Relaxed surfaces of PtCu (R-3m)

Miller indices refer to the conventional cell with roughly a = 2.7 Å, c = 12.9 Å. A slab's termination, or an adsorbate's site, needn't be the most stable one. Unless it was free, the lattice is the bulk crystal's, which may come from another functional.

A (01-12) slab (4 Cu and 4 Pt atoms), relaxed in RPBE:
8
Lattice="2.7584 0 0 0 4.6341 0 0 0 20.95" pbc="T T F"
Cu 0 1.478 7.116
Pt 1.379 3.823 7.135
Cu 1.379 0.675 9.352
Pt 0 2.985 9.363
Pt 1.379 2.178 11.587
Cu 0 4.488 11.598
Pt 0 1.341 13.815
Cu 1.379 3.686 13.834

A (01-12) slab with C added as an adsorbate (1 C, 8 Cu and 8 Pt atoms), relaxed in RPBE with the first 8 atoms held:
17
Lattice="2.7584 4.6341 0 -2.7584 4.6341 0 0 0 20.95" pbc="T T F"
Cu 0 1.478 5.866
Pt -1.379 3.823 5.885
Pt 1.379 3.823 5.885
Cu 0 6.112 5.866
Pt 0 2.985 8.113
Cu -1.379 5.309 8.102
Cu 1.379 5.309 8.102
Pt 0 7.619 8.113
Cu -0.004 4.496 10.333
Pt 1.379 6.799 10.31
Cu 0.004 9.13 10.333
Pt -1.379 6.823 10.388
Cu -1.379 3.611 12.496
Pt 0.04 1.265 12.666
Cu 1.379 3.549 12.736
Pt -0.04 5.899 12.666
C 1.379 5.256 13.726

A (01-12) slab with C added as an adsorbate (1 C, 8 Cu and 8 Pt atoms), relaxed in RPBE with the first 8 atoms held:
17
Lattice="2.7584 4.6341 0 -2.7584 4.6341 0 0 0 20.95" pbc="T T F"
Cu 0 1.478 5.866
Pt -1.379 3.823 5.885
Pt 1.379 3.823 5.885
Cu 0 6.112 5.866
Pt 0 2.985 8.113
Cu -1.379 5.309 8.102
Cu 1.379 5.309 8.102
Pt 0 7.619 8.113
Pt -1.379 6.787 10.301
Pt 1.379 6.783 10.349
Cu 0.013 4.466 10.379
Cu -0.013 9.1 10.379
Cu -1.379 3.664 12.533
Pt -0.039 1.309 12.648
Pt 0.039 5.943 12.648
Cu 1.379 3.678 12.826
C -1.379 6.549 13.749
